Relaxed structures from a DFT study of an O vacancy holding one H in amorphous In-Ga-Zn oxide (In:Ga:Zn = 1:1:4)

They can include metastable forms and reference structures, such as a clean host or a free molecule. Learned potentials proposed many of the starting structures, and made any amorphous part.

A periodic cell (Ga12HIn12O83Zn48, charge +1), relaxed in r2SCAN:
156
Lattice="12.4251 0 0 0 12.4251 0 0 0 12.4251" pbc="T T T"
Zn 3.9 4.351 0.232
O 4.066 0.59 0.326
Zn 5.779 1.568 0.282
Zn 5.76 9.367 0.282
O 9.615 9.874 0.406
Zn 10.634 3.244 0.507
O 2.234 10.767 0.551
O 2.098 3.466 0.661
O 5.561 3.5 0.809
Zn 7.506 3.981 0.798
O 9.263 -0.001 0.853
Ga 1.011 12.206 0.896
O 11.224 5.063 0.995
O 4.203 8.431 0.993
In 0.933 5.337 1.204
O 3.005 5.932 1.155
Zn 7.621 6.835 1.318
O 12.373 8.644 1.282
O 11.676 11.806 1.314
O 9.583 7.266 1.512
Zn 8.062 11.104 1.478
Ga 10.593 8.798 1.614
O 6.564 10.113 1.869
O 10.326 2.274 2.074
Zn 3.337 9.968 2.055
O 1.607 0.823 2.228
Ga 10.405 0.48 2.322
Zn 4.269 0.596 2.304
O 6.145 1.275 2.313
Ga 2.047 2.602 2.301
O 8.071 4.572 2.568
In 4.096 6.998 2.589
Zn 10.759 5.908 2.651
O 6.284 6.905 2.747
Zn 5.521 3.156 2.806
O 0.372 6.452 3.02
O 3.702 2.403 3.061
O 1.003 3.777 3.236
Zn 6.545 8.801 3.23
Zn 9.3 3.338 3.341
O 2.783 8.593 3.286
O 3.754 11.463 3.269
O 8.775 11.645 3.264
In 0.684 8.526 3.359
O 10.789 9.077 3.502
Zn 7.313 0.581 3.609
O 0.739 10.6 3.668
Zn 1.921 12.087 3.933
O 11.113 0.526 4.033
Zn 7.223 5.515 4.031
O 9.845 6.201 4.284
Zn 1.541 5.366 4.38
O 3.372 6.26 4.399
O 8.197 2.025 4.513
O 5.788 4.158 4.461
Zn 0.107 2.658 4.648
O 8.094 8.807 4.593
O 10.714 3.425 4.728
Ga 9.798 7.969 4.682
O 5.318 9.02 4.75
In 11.43 11.011 4.673
Ga 8.313 10.677 4.759
Zn 4.828 10.985 4.821
O 1.621 1.252 5.011
Zn 3.296 2.291 4.998
Zn 9.968 1.601 5.236
O 6.731 11.601 5.19
In 3.315 8.384 5.379
Zn 6.629 2.63 5.514
Zn 10.837 5.142 5.637
O 4.974 1.63 5.732
O 2.703 4.045 5.801
O 1.23 8.537 5.789
In 4.528 5.144 5.89
O 7.154 6.094 5.937
O 9.705 10.828 5.932
O 0.298 5.729 5.976
O 3.232 10.564 6.022
In 6.498 8.033 6.262
O 10.561 8.165 6.325
O 0.067 11.567 6.45
O 4.57 7.159 6.647
O 0.219 2.873 6.754
Zn 12.361 7.484 6.774
Zn 1.367 10.187 6.851
O 10.309 1.253 7.043
In 1.002 0.978 7.059
Zn 6.912 11.524 7.128
O 7.409 3.1 7.254
Zn 8.044 4.989 7.284
In 1.417 4.579 7.377
O 9.978 5.076 7.427
Zn 9.316 9.266 7.352
O 7.315 9.541 7.44
Zn 4.42 2.109 7.461
Zn 10.901 11.938 7.548
Zn 3.768 11.337 7.725
O 2.937 0.755 7.824
Zn 8.688 1.826 7.927
Zn 11.047 3.365 7.856
O 4.565 4.18 7.861
H 8.849 7.63 8.309
O 7.995 0.071 8.51
Zn 4.054 7.304 8.52
O 3.944 9.316 8.477
O 5.527 11.543 8.495
O 2.518 6.067 8.701
O 10.266 10.434 8.667
Zn 6.187 3.557 8.798
O 12.112 7.584 8.793
O 12.416 4.514 8.867
O 1.03 10.271 8.856
O 12.385 0.527 8.966
In 10.202 6.637 8.962
O 5.202 1.943 9.283
O 9.827 2.665 9.289
O 7.424 4.899 9.412
O 5.818 7.573 9.374
In 5.91 9.653 9.419
Zn 11.74 9.377 9.518
Zn 3.543 4.592 9.613
Ga 8.977 11.395 9.603
Zn 6.303 0.438 9.716
Zn 3.321 1.307 9.721
Zn 2.653 9.621 9.786
Zn 1.176 6.851 9.924
Zn 11.185 1.56 10.112
Ga 0.841 11.796 10.124
O 2.614 3.003 10.197
O 2.788 11.809 10.223
Zn 8.855 3.958 10.381
O 7.863 10.161 10.373
Ga 12.082 4.564 10.639
O 10.353 5.259 10.559
In 6.494 6.27 10.797
O 9.995 12.42 10.787
O 10.017 7.879 10.86
O 2.083 8.277 11.053
O 4.437 5.631 11.158
O 12.109 10.524 11.171
O 4.88 10.268 11.259
O 11.89 2.898 11.421
O 6.864 0.627 11.486
O 0.813 5.702 11.484
Ga 8.65 8.885 11.463
Zn 1.421 2.418 11.578
O 0.844 0.553 11.659
Ga 3.665 11.509 11.844
Zn 8.618 1.17 11.891
Zn 3.397 7.199 12.043
O 8.817 3.038 12.102
O 7.121 8.085 12.116
O 7.89 5.62 12.216
Zn 9.977 6.279 12.194
Zn 0.928 9.306 12.249
Ga 10.674 11.379 12.23

A periodic cell (Ga12HIn12O83Zn48, charge +1), relaxed in HSE06:
156
Lattice="12.4251 0 0 0 12.4251 0 0 0 12.4251" pbc="T T T"
Zn 3.904 4.358 0.232
O 4.066 0.568 0.332
Zn 5.768 1.556 0.298
Zn 5.766 9.35 0.292
O 9.625 9.88 0.402
Zn 10.634 3.272 0.502
O 2.238 10.772 0.548
O 2.079 3.488 0.681
O 5.557 3.497 0.815
Zn 7.503 3.985 0.795
Ga 1.036 12.225 0.866
O 9.285 12.423 0.872
O 11.242 5.085 0.98
O 4.197 8.435 1.006
In 0.941 5.358 1.176
O 3.008 5.941 1.155
Zn 7.622 6.837 1.31
O 12.368 8.67 1.286
O 11.703 11.834 1.283
O 9.585 7.276 1.508
Zn 8.094 11.079 1.499
Ga 10.59 8.802 1.617
O 6.579 10.096 1.865
O 10.352 2.299 2.071
Zn 3.331 9.972 2.066
O 1.595 0.839 2.212
Ga 10.452 0.513 2.288
Zn 4.259 0.596 2.312
O 6.131 1.27 2.328
Ga 2.033 2.617 2.311
O 8.049 4.556 2.577
Zn 10.792 5.942 2.637
In 4.083 7.005 2.589
O 6.264 6.905 2.73
Zn 5.511 3.148 2.812
O 0.394 6.472 2.986
O 3.687 2.405 3.055
Zn 6.538 8.794 3.231
Zn 9.288 3.326 3.344
O 1.009 3.783 3.265
In 0.683 8.54 3.346
O 2.774 8.592 3.292
O 3.736 11.467 3.281
O 8.734 11.623 3.283
O 10.785 9.072 3.501
Zn 7.311 0.57 3.615
O 0.72 10.594 3.694
Zn 1.889 12.104 3.91
O 11.083 0.502 4.011
Zn 7.185 5.518 4.02
O 9.874 6.212 4.268
Zn 1.538 5.388 4.369
O 3.373 6.266 4.395
O 8.181 2.021 4.513
O 5.763 4.168 4.474
O 8.089 8.796 4.591
Zn 0.111 2.693 4.676
O 10.702 3.418 4.74
Ga 9.792 7.97 4.681
O 5.308 9.004 4.748
In 11.408 11.012 4.668
Ga 8.29 10.663 4.77
Zn 4.813 10.971 4.829
O 1.615 1.254 5.016
Zn 3.287 2.3 4.991
Zn 9.96 1.592 5.223
O 6.714 11.577 5.22
In 3.313 8.374 5.378
Zn 6.624 2.643 5.524
Zn 10.82 5.146 5.631
O 4.963 1.653 5.734
O 2.703 4.051 5.823
O 1.238 8.525 5.786
In 4.51 5.143 5.894
O 7.174 6.107 5.93
O 9.701 10.813 5.918
O 0.294 5.728 5.968
O 3.249 10.535 6.056
In 6.495 8.025 6.246
O 10.542 8.149 6.329
O 0.065 11.575 6.434
O 4.574 7.151 6.635
O 0.229 2.867 6.767
Zn 12.35 7.486 6.761
Zn 1.369 10.194 6.816
O 10.3 1.241 7.029
In 1.002 0.975 7.053
Zn 6.918 11.487 7.154
O 7.427 3.106 7.253
Zn 8.053 4.997 7.284
Zn 9.316 9.27 7.347
In 1.404 4.591 7.364
O 9.99 5.082 7.432
O 7.319 9.505 7.433
Zn 4.407 2.113 7.461
Zn 10.907 11.938 7.54
O 2.924 0.754 7.831
Zn 3.773 11.331 7.755
Zn 8.697 1.818 7.929
Zn 11.053 3.373 7.86
O 4.57 4.189 7.861
H 8.82 7.586 8.344
O 8 0.063 8.519
Zn 4.07 7.299 8.511
O 3.949 9.299 8.507
O 5.536 11.513 8.52
O 2.52 6.062 8.69
O 10.26 10.439 8.664
Zn 6.192 3.552 8.776
O 12.104 7.585 8.79
O 1.034 10.283 8.838
O 0.018 4.496 8.872
O 12.388 0.525 8.958
In 10.203 6.645 8.964
O 5.21 1.93 9.264
O 9.839 2.66 9.284
O 7.418 4.884 9.428
O 5.822 7.569 9.397
In 5.901 9.637 9.444
Zn 11.752 9.394 9.493
Zn 3.541 4.597 9.611
Ga 8.979 11.392 9.611
Zn 6.314 0.437 9.716
Zn 3.333 1.308 9.721
Zn 2.634 9.615 9.781
Zn 1.178 6.846 9.913
Zn 11.191 1.554 10.115
Ga 0.851 11.803 10.11
O 2.659 3.002 10.24
O 2.796 11.794 10.223
Zn 8.867 3.952 10.379
O 7.869 10.154 10.37
O 10.358 5.264 10.544
Ga 12.078 4.566 10.632
In 6.501 6.258 10.792
O 9.994 12.412 10.796
O 10.011 7.876 10.868
O 2.076 8.273 11.055
O 4.447 5.638 11.16
O 12.12 10.534 11.16
O 4.892 10.265 11.274
O 11.894 2.905 11.415
O 6.865 0.648 11.489
O 0.81 5.7 11.473
Ga 8.651 8.884 11.463
O 0.872 0.565 11.635
Zn 1.422 2.444 11.585
Ga 3.671 11.497 11.841
Zn 8.617 1.162 11.915
Zn 3.406 7.208 12.045
O 8.821 3.035 12.104
O 7.129 8.08 12.11
O 7.884 5.621 12.213
Zn 9.976 6.287 12.185
Zn 0.926 9.317 12.246
Ga 10.686 11.378 12.226

A periodic cell (Ga12In12O84Zn48), relaxed in r2SCAN:
156
Lattice="12.4251 0 0 0 12.4251 0 0 0 12.4251" pbc="T T T"
Zn 5.779 1.574 0.347
Zn 3.944 4.41 0.298
Zn 5.937 9.375 0.295
O 4.081 0.576 0.393
Zn 10.685 3.351 0.499
O 9.737 10.183 0.473
O 2.143 3.51 0.644
O 2.282 10.801 0.574
Ga 10.571 8.58 0.835
Ga 1.153 12.319 0.846
O 5.576 3.516 0.855
Zn 7.521 3.989 0.865
O 11.199 5.184 1.034
O 4.299 8.48 1.024
In 0.929 5.386 1.235
O 3.015 5.991 1.162
Zn 7.595 6.987 1.243
O 11.752 12.093 1.169
O 12.339 8.69 1.252
O 9.017 0.367 1.488
O 9.505 7.351 1.681
Zn 8.443 10.857 1.728
O 6.813 9.941 1.889
Zn 3.355 9.971 2.103
O 10.773 2.515 2.16
Ga 10.68 0.723 2.288
O 1.606 0.894 2.252
O 6.181 1.266 2.345
Ga 2.107 2.656 2.288
Zn 4.336 0.582 2.398
O 8.119 4.495 2.627
In 4.116 7.046 2.61
Zn 10.754 6.114 2.717
O 6.309 6.862 2.733
Zn 5.567 3.132 2.841
O 0.362 6.482 3.029
O 3.73 2.407 3.084
Zn 7.772 0.597 3.153
O 1.058 3.824 3.227
O 2.687 8.59 3.267
Zn 6.636 8.736 3.322
O 3.737 11.463 3.317
Zn 9.448 3.385 3.356
In 0.553 8.595 3.365
O 0.635 10.688 3.614
O 8.889 11.341 3.577
Zn 1.852 12.105 3.931
Zn 7.227 5.484 4.032
O 11.128 0.557 4.058
O 10.967 8.942 4.054
O 8.244 1.978 4.418
Zn 1.548 5.399 4.404
O 9.805 6.166 4.386
O 3.393 6.258 4.387
Zn 0.107 2.6 4.545
O 5.816 4.101 4.488
In 11.24 10.977 4.636
O 5.281 8.976 4.727
O 10.771 3.366 4.812
O 8.051 8.681 4.842
Zn 4.835 10.991 4.871
O 1.577 1.284 5.023
Zn 3.258 2.328 5.015
Ga 9.786 7.895 4.984
Ga 8.2 10.574 5.057
Zn 9.931 1.575 5.272
Zn 6.629 2.443 5.426
In 3.271 8.385 5.354
O 6.651 11.509 5.42
Zn 10.875 5.105 5.642
O 4.911 1.602 5.74
O 2.687 4.084 5.823
O 1.21 8.567 5.821
In 4.564 5.135 5.894
O 0.288 5.766 6.009
O 6.993 6.024 5.985
O 3.219 10.563 6.03
O 9.646 10.674 6.196
In 6.417 8.007 6.327
O 12.388 11.572 6.421
O 4.48 7.157 6.655
Zn 12.375 7.543 6.806
O 10.362 7.824 6.767
Zn 1.346 10.269 6.766
O 0.232 2.886 6.89
In 0.919 0.953 7.065
O 10.279 1.223 7.072
O 7.346 2.977 7.217
Zn 7.93 4.881 7.248
O 9.857 4.914 7.35
Zn 6.878 11.517 7.304
In 1.391 4.592 7.424
Zn 4.371 2.083 7.465
Zn 10.757 11.838 7.511
O 7.182 9.492 7.565
Zn 9.173 9.152 7.733
Zn 3.761 11.326 7.746
O 2.871 0.722 7.82
Zn 10.997 3.28 7.836
O 4.559 4.16 7.864
Zn 8.656 1.796 7.974
Zn 3.973 7.311 8.517
O 3.934 9.325 8.478
O 7.99 0.079 8.649
O 5.472 11.557 8.624
O 2.481 6.045 8.73
In 10.404 6.428 8.719
Zn 6.154 3.465 8.79
O 12.223 4.779 8.814
O 1.089 10.355 8.797
O 12.18 7.653 8.863
O 10.26 10.488 8.88
O 12.366 0.543 9.008
O 8.833 7.727 9.173
O 5.127 1.912 9.319
O 9.821 2.64 9.316
O 7.386 4.773 9.427
O 5.692 7.527 9.4
Zn 11.838 9.457 9.447
In 5.886 9.613 9.457
Zn 3.571 4.597 9.614
Zn 3.254 1.316 9.702
Zn 6.263 0.443 9.819
Zn 2.641 9.631 9.773
Ga 8.961 11.462 9.806
O 2.485 3.042 10.012
Zn 1.198 6.871 9.987
Ga 0.938 11.858 10.09
Zn 11.179 1.562 10.156
O 2.865 11.788 10.241
Zn 8.843 3.911 10.421
O 7.846 10.163 10.42
Ga 12.02 4.637 10.623
O 10.277 5.302 10.552
In 6.501 6.21 10.735
Ga 8.639 8.526 10.838
O 9.98 0.066 11.021
O 2.159 8.289 11.077
O 4.442 5.597 11.173
O 12.291 10.544 11.152
O 4.963 10.27 11.328
O 11.902 2.96 11.387
O 6.911 0.718 11.535
Zn 1.437 2.544 11.533
O 0.805 5.691 11.5
O 10.278 7.981 11.509
O 0.989 0.64 11.606
O 7.164 8.023 11.915
Ga 3.744 11.504 11.869
Zn 3.505 7.238 12.062
Zn 8.618 1.14 12.196
O 8.877 3.042 12.185
Ga 10.924 11.344 12.152
O 7.863 5.596 12.253
Zn 9.852 6.118 12.276
Zn 1.062 9.306 12.318

A periodic cell (Ga12HIn12O83Zn48, charge -1), relaxed in r2SCAN:
156
Lattice="12.4251 0 0 0 12.4251 0 0 0 12.4251" pbc="T T T"
Zn 5.754 1.578 0.33
Zn 3.997 4.42 0.265
O 4.065 0.574 0.434
Zn 5.89 9.479 0.437
Zn 10.707 3.344 0.512
O 2.265 3.463 0.532
O 9.75 10.18 0.513
O 2.273 10.825 0.537
Ga 1.145 12.335 0.796
O 5.61 3.518 0.862
Zn 7.545 3.964 0.887
Ga 10.591 8.581 0.916
O 4.266 8.511 1.045
O 11.204 5.161 1.07
O 11.747 12.072 1.109
O 3.066 5.972 1.177
O 12.379 8.714 1.234
In 0.97 5.361 1.284
O 9.006 0.409 1.437
Zn 7.617 6.938 1.372
Zn 8.433 10.881 1.711
O 9.53 7.347 1.762
O 6.729 10.146 2.021
Zn 3.318 10.013 2.102
Ga 10.667 0.704 2.205
O 1.495 0.958 2.209
O 10.89 2.509 2.191
Ga 2.213 2.647 2.165
O 6.21 1.289 2.328
Zn 4.424 0.532 2.419
O 8.146 4.53 2.64
In 4.114 7.067 2.624
Zn 10.805 6.091 2.737
Zn 5.57 3.142 2.84
O 6.301 6.894 2.827
O 1.131 3.867 3.045
Zn 7.804 0.648 3.115
O 3.756 2.37 3.065
O 0.393 6.495 3.055
O 2.72 8.619 3.28
Zn 6.609 8.794 3.328
Zn 9.485 3.44 3.374
In 0.588 8.619 3.366
O 3.703 11.491 3.358
O 8.924 11.416 3.543
O 0.663 10.729 3.613
O 10.937 9.023 3.837
Zn 1.833 12.19 3.884
O 11.15 0.598 3.979
Zn 12.406 2.469 3.996
Zn 7.25 5.49 4.071
O 8.273 2.022 4.389
Zn 1.553 5.37 4.428
O 9.865 6.158 4.403
O 3.394 6.277 4.407
O 5.82 4.12 4.481
In 11.234 11.012 4.575
O 10.856 3.368 4.785
Ga 9.837 7.938 4.83
O 8.091 8.736 4.782
O 5.302 9.011 4.774
O 1.492 1.39 4.941
Zn 4.804 11.03 4.947
Zn 3.22 2.362 4.984
Ga 8.208 10.633 5.001
Zn 9.955 1.588 5.236
Zn 6.638 2.456 5.403
In 3.303 8.393 5.378
O 6.655 11.499 5.457
O 4.907 1.602 5.635
Zn 10.944 5.102 5.671
O 1.208 8.605 5.696
O 2.654 4.091 5.805
In 4.545 5.129 5.888
O 0.339 5.77 6.038
O 7.092 6.024 5.997
O 3.265 10.537 6.123
O 9.664 10.811 6.132
In 6.494 8.004 6.298
O 12.378 11.671 6.33
O 10.498 8.005 6.568
Zn 1.332 10.357 6.569
O 4.556 7.153 6.656
Zn 0.03 7.565 6.814
In 0.933 1.033 7.003
O 10.241 1.27 7.049
O 7.374 2.958 7.188
Zn 8.008 4.856 7.248
O 0.259 2.919 7.325
Zn 6.883 11.358 7.337
Zn 4.416 2.015 7.388
O 9.93 4.832 7.357
In 1.414 4.614 7.493
Zn 9.345 9.267 7.485
O 7.353 9.377 7.613
Zn 10.86 11.928 7.563
O 2.87 0.744 7.746
Zn 10.863 3.148 7.785
O 4.603 4.111 7.801
Zn 8.586 1.714 8.003
Zn 3.6 11.249 7.982
Zn 4.074 7.262 8.525
O 3.861 9.263 8.601
O 1.147 10.561 8.64
O 5.46 11.46 8.624
O 2.617 5.988 8.719
In 10.467 6.482 8.732
O 0.415 7.974 8.75
O 7.975 12.412 8.654
Zn 6.182 3.446 8.757
O 10.265 10.474 8.817
O 12.292 0.494 8.97
O 12.362 5.185 8.969
O 5.165 1.872 9.234
Zn 2.143 9.047 9.317
Zn 11.848 9.492 9.343
O 9.751 2.558 9.357
O 7.378 4.749 9.45
O 5.722 7.533 9.48
Zn 3.265 1.395 9.631
Zn 3.689 4.572 9.594
In 5.791 9.597 9.582
Zn 6.229 0.371 9.804
Ga 8.949 11.363 9.798
O 2.492 3.098 9.942
H 8.235 7.358 9.923
Zn 1.235 6.64 9.999
Ga 1.008 11.88 10.021
Zn 11.178 1.528 10.155
O 2.933 11.954 10.181
Zn 8.83 3.881 10.439
O 7.851 10.075 10.453
O 10.235 5.25 10.612
Ga 11.976 4.639 10.676
In 6.559 6.215 10.798
O 9.961 12.413 11
O 2.162 8.188 11.084
Ga 8.5 8.447 11.059
O 12.328 10.517 11.074
O 4.5 5.587 11.169
O 11.903 2.93 11.368
O 5.058 10.408 11.413
O 6.891 0.781 11.489
Zn 1.453 2.551 11.455
O 0.971 0.645 11.552
O 0.798 5.618 11.604
O 10.212 7.976 11.587
Ga 3.711 11.545 11.814
Zn 8.623 1.123 12.108
Zn 3.528 7.24 12.069
Ga 10.951 11.271 12.096
O 8.902 3.022 12.227
O 7.07 8.065 12.221
O 7.872 5.605 12.324
Zn 9.858 6.106 12.321
Zn 1.097 9.269 12.254

A periodic cell (Ga12HIn12O83Zn48, charge -1), relaxed in HSE06:
156
Lattice="12.4251 0 0 0 12.4251 0 0 0 12.4251" pbc="T T T"
Zn 5.747 1.571 0.341
Zn 3.995 4.42 0.263
O 4.058 0.57 0.44
Zn 10.709 3.344 0.515
Zn 5.88 9.463 0.452
O 9.763 10.189 0.522
O 2.264 10.833 0.547
O 2.25 3.478 0.551
Ga 1.14 12.342 0.794
O 5.607 3.518 0.864
Zn 7.545 3.969 0.882
Ga 10.589 8.588 0.91
O 11.22 5.159 1.06
O 4.25 8.512 1.06
O 11.743 12.092 1.099
O 3.071 5.972 1.187
O 12.375 8.723 1.226
In 0.979 5.363 1.271
O 9 0.409 1.439
Zn 7.616 6.94 1.366
O 9.535 7.349 1.749
Zn 8.439 10.877 1.719
O 6.732 10.142 2.018
Zn 3.309 10.02 2.119
Ga 10.653 0.701 2.206
O 1.497 0.962 2.204
O 10.874 2.504 2.197
Ga 2.195 2.657 2.173
O 6.193 1.294 2.338
Zn 4.403 0.546 2.424
In 4.101 7.073 2.625
O 8.12 4.514 2.651
Zn 10.835 6.112 2.714
Zn 5.553 3.146 2.841
O 6.282 6.903 2.814
O 1.119 3.874 3.05
O 0.417 6.514 3.024
Zn 7.789 0.652 3.118
O 3.737 2.383 3.065
O 2.717 8.619 3.288
Zn 6.607 8.798 3.327
Zn 9.465 3.428 3.384
In 0.591 8.632 3.352
O 3.704 11.499 3.37
O 8.888 11.431 3.546
O 0.672 10.728 3.632
O 10.942 9.053 3.784
Zn 1.827 12.207 3.884
O 11.137 0.578 3.973
Zn 12.389 2.482 3.997
Zn 7.209 5.496 4.055
O 8.262 2.019 4.396
Zn 1.549 5.388 4.42
O 9.9 6.18 4.374
O 3.395 6.285 4.406
O 5.79 4.133 4.491
In 11.252 11.009 4.585
O 10.844 3.367 4.796
Ga 9.853 7.96 4.781
O 8.104 8.743 4.755
O 5.301 8.995 4.775
O 1.477 1.402 4.952
Zn 3.203 2.38 4.98
Ga 8.216 10.633 5.009
Zn 4.808 11.017 4.953
Zn 9.95 1.579 5.229
Zn 6.629 2.473 5.412
In 3.308 8.389 5.376
O 6.658 11.469 5.488
O 4.894 1.627 5.631
Zn 10.927 5.121 5.667
O 1.228 8.6 5.694
O 2.644 4.106 5.82
In 4.519 5.128 5.893
O 0.336 5.772 6.026
O 7.127 6.039 5.983
O 3.281 10.517 6.14
O 9.687 10.812 6.113
In 6.508 7.995 6.273
O 12.402 11.681 6.33
O 10.543 8.051 6.484
O 4.575 7.146 6.641
Zn 1.343 10.349 6.571
Zn 0.027 7.571 6.809
In 0.939 1.038 7.015
O 10.243 1.269 7.042
O 7.392 2.959 7.187
Zn 8.029 4.851 7.223
Zn 4.41 2.011 7.387
O 0.279 2.916 7.367
O 9.941 4.833 7.358
Zn 6.897 11.296 7.366
In 1.386 4.637 7.482
Zn 9.379 9.222 7.483
Zn 10.867 11.924 7.546
O 7.389 9.335 7.574
O 2.867 0.74 7.752
Zn 10.865 3.148 7.773
O 4.61 4.116 7.796
Zn 8.597 1.699 8.005
Zn 3.607 11.236 7.995
Zn 4.091 7.255 8.51
O 3.858 9.246 8.618
O 1.162 10.575 8.644
O 5.471 11.421 8.647
Zn 6.189 3.445 8.734
O 2.622 5.978 8.701
O 0.453 7.996 8.735
O 7.983 12.397 8.657
In 10.426 6.514 8.761
O 10.272 10.475 8.804
O 12.298 0.497 8.973
O 12.373 5.199 8.979
O 5.185 1.856 9.21
Zn 2.139 9.05 9.326
Zn 11.853 9.489 9.34
O 9.757 2.552 9.352
O 7.366 4.73 9.479
O 5.713 7.537 9.512
Zn 3.292 1.383 9.636
Zn 3.679 4.569 9.588
In 5.756 9.584 9.627
Zn 6.247 0.365 9.796
Ga 8.956 11.341 9.792
H 8.203 7.317 9.944
O 2.541 3.076 9.994
Zn 1.23 6.636 9.981
Ga 1.01 11.885 10.02
Zn 11.181 1.529 10.155
O 2.932 11.951 10.197
Zn 8.841 3.875 10.44
O 7.85 10.054 10.428
O 10.239 5.24 10.624
Ga 11.977 4.647 10.678
In 6.557 6.201 10.798
O 9.955 12.398 10.996
O 2.157 8.181 11.089
Ga 8.48 8.431 11.059
O 12.326 10.524 11.073
O 4.504 5.585 11.17
O 11.907 2.937 11.364
O 5.043 10.407 11.438
O 6.881 0.784 11.492
Zn 1.45 2.558 11.467
O 0.977 0.645 11.553
O 0.804 5.617 11.603
O 10.192 7.984 11.591
Ga 3.7 11.545 11.827
Zn 8.616 1.115 12.106
Zn 3.524 7.236 12.073
Ga 10.953 11.276 12.096
O 8.904 3.014 12.231
O 7.058 8.063 12.224
Zn 1.096 9.276 12.248
O 7.866 5.61 12.326
Zn 9.857 6.109 12.32

A periodic cell (Ga12HIn12O83Zn48, charge +1), relaxed in r2SCAN:
156
Lattice="12.4251 0 0 0 12.4251 0 0 0 12.4251" pbc="T T T"
Zn 3.975 4.386 0.238
Zn 5.761 1.571 0.329
O 4.06 0.574 0.435
Zn 5.722 9.411 0.419
O 2.227 3.439 0.522
Zn 10.694 3.357 0.454
O 9.618 10.033 0.56
O 2.224 10.805 0.574
O 5.6 3.512 0.838
Zn 7.53 3.976 0.832
Ga 1.052 12.278 0.835
O 11.245 5.168 1.011
O 4.159 8.452 1.042
In 0.976 5.316 1.238
O 3.043 5.925 1.174
O 11.658 11.916 1.198
O 8.968 0.394 1.39
Zn 7.58 6.815 1.392
O 12.336 8.773 1.356
O 9.537 7.343 1.565
Zn 8.2 11.054 1.696
Ga 10.573 8.833 1.761
O 6.649 10.073 1.96
O 10.797 2.48 2.107
Zn 3.294 9.99 2.104
Ga 10.612 0.687 2.219
O 1.439 0.917 2.222
Ga 2.175 2.603 2.156
O 6.203 1.288 2.332
Zn 4.416 0.527 2.423
O 8.136 4.597 2.579
In 4.085 7.014 2.63
Zn 10.835 5.997 2.69
Zn 5.536 3.143 2.824
O 6.265 6.883 2.815
O 3.732 2.346 3.047
O 1.11 3.83 3.044
O 0.403 6.484 3.043
Zn 7.78 0.7 3.184
Zn 9.456 3.437 3.292
O 2.772 8.615 3.333
Zn 6.563 8.771 3.337
O 3.706 11.467 3.342
In 0.68 8.559 3.456
O 8.883 11.431 3.502
O 10.783 9.018 3.649
O 0.634 10.661 3.667
Zn 1.851 12.122 3.892
O 11.137 0.613 3.988
Zn 0.029 2.425 4.079
Zn 7.219 5.468 4.064
O 9.884 6.166 4.318
O 8.273 2.084 4.403
Zn 1.564 5.313 4.409
O 3.381 6.263 4.428
O 5.801 4.108 4.473
In 11.269 11.056 4.628
O 10.862 3.376 4.672
Ga 9.766 7.904 4.823
O 8.068 8.735 4.76
O 5.319 9.005 4.823
O 1.529 1.314 4.939
Zn 4.824 11.001 4.906
Zn 3.233 2.327 4.977
Ga 8.21 10.63 4.973
Zn 9.966 1.671 5.26
Zn 6.622 2.468 5.426
In 3.33 8.361 5.42
O 6.667 11.517 5.426
Zn 10.954 5.063 5.586
O 4.905 1.592 5.676
O 1.205 8.571 5.731
O 2.668 4.061 5.792
In 4.539 5.115 5.898
O 0.333 5.739 6.004
O 7.101 6.039 5.97
O 3.238 10.518 6.08
O 9.696 10.77 6.074
In 6.496 7.997 6.356
O 12.42 11.602 6.399
O 10.475 7.983 6.524
O 4.56 7.125 6.692
Zn 1.353 10.269 6.731
Zn 0.013 7.508 6.785
In 0.98 0.978 7.003
O 10.26 1.269 7.05
O 0.282 2.866 7.106
O 7.331 2.971 7.219
O 9.903 4.777 7.232
Zn 7.97 4.861 7.245
Zn 6.92 11.443 7.305
Zn 4.415 2.056 7.421
In 1.407 4.573 7.457
Zn 9.352 9.269 7.473
O 7.369 9.431 7.617
Zn 10.867 11.946 7.571
O 2.908 0.686 7.772
O 4.562 4.129 7.84
Zn 3.773 11.283 7.789
Zn 10.993 3.205 7.861
Zn 8.636 1.796 7.988
O 3.977 9.27 8.544
O 8.001 0.051 8.633
In 10.431 6.339 8.593
Zn 4.072 7.267 8.562
O 5.51 11.498 8.623
O 2.532 6.036 8.721
Zn 6.159 3.482 8.797
O 12.203 4.884 8.83
O 12.251 7.671 8.786
O 1.124 10.359 8.775
O 10.27 10.47 8.793
O 12.296 0.472 8.974
O 5.144 1.894 9.284
O 9.801 2.604 9.362
O 7.399 4.791 9.434
O 5.848 7.531 9.409
Zn 11.864 9.447 9.361
In 5.907 9.607 9.527
Zn 3.263 1.316 9.643
Zn 3.583 4.57 9.598
Ga 8.977 11.409 9.743
Zn 6.269 0.429 9.798
Zn 2.632 9.592 9.783
O 2.463 3.027 9.935
Zn 1.211 6.854 9.944
Ga 0.909 11.831 10.07
Zn 11.195 1.538 10.176
O 2.833 11.834 10.246
H 9.836 7.79 10.258
Zn 8.878 3.96 10.42
O 7.841 10.191 10.504
Ga 12.029 4.677 10.638
O 10.288 5.358 10.622
In 6.524 6.212 10.796
O 9.961 12.386 11.025
O 4.455 5.611 11.147
O 2.121 8.279 11.093
O 12.242 10.461 11.122
O 9.992 8.083 11.182
O 4.905 10.283 11.349
O 11.917 2.973 11.352
O 6.879 0.674 11.536
Zn 1.429 2.491 11.455
O 0.845 5.702 11.509
O 0.847 0.601 11.595
Ga 8.51 9.024 11.739
Ga 3.686 11.532 11.878
Zn 8.61 1.161 12.068
Zn 3.435 7.19 12.066
Ga 10.877 11.211 12.134
O 8.88 3.048 12.172
O 7.047 8.082 12.229
O 7.886 5.635 12.265
Zn 9.916 6.253 12.303
Zn 0.991 9.252 12.321
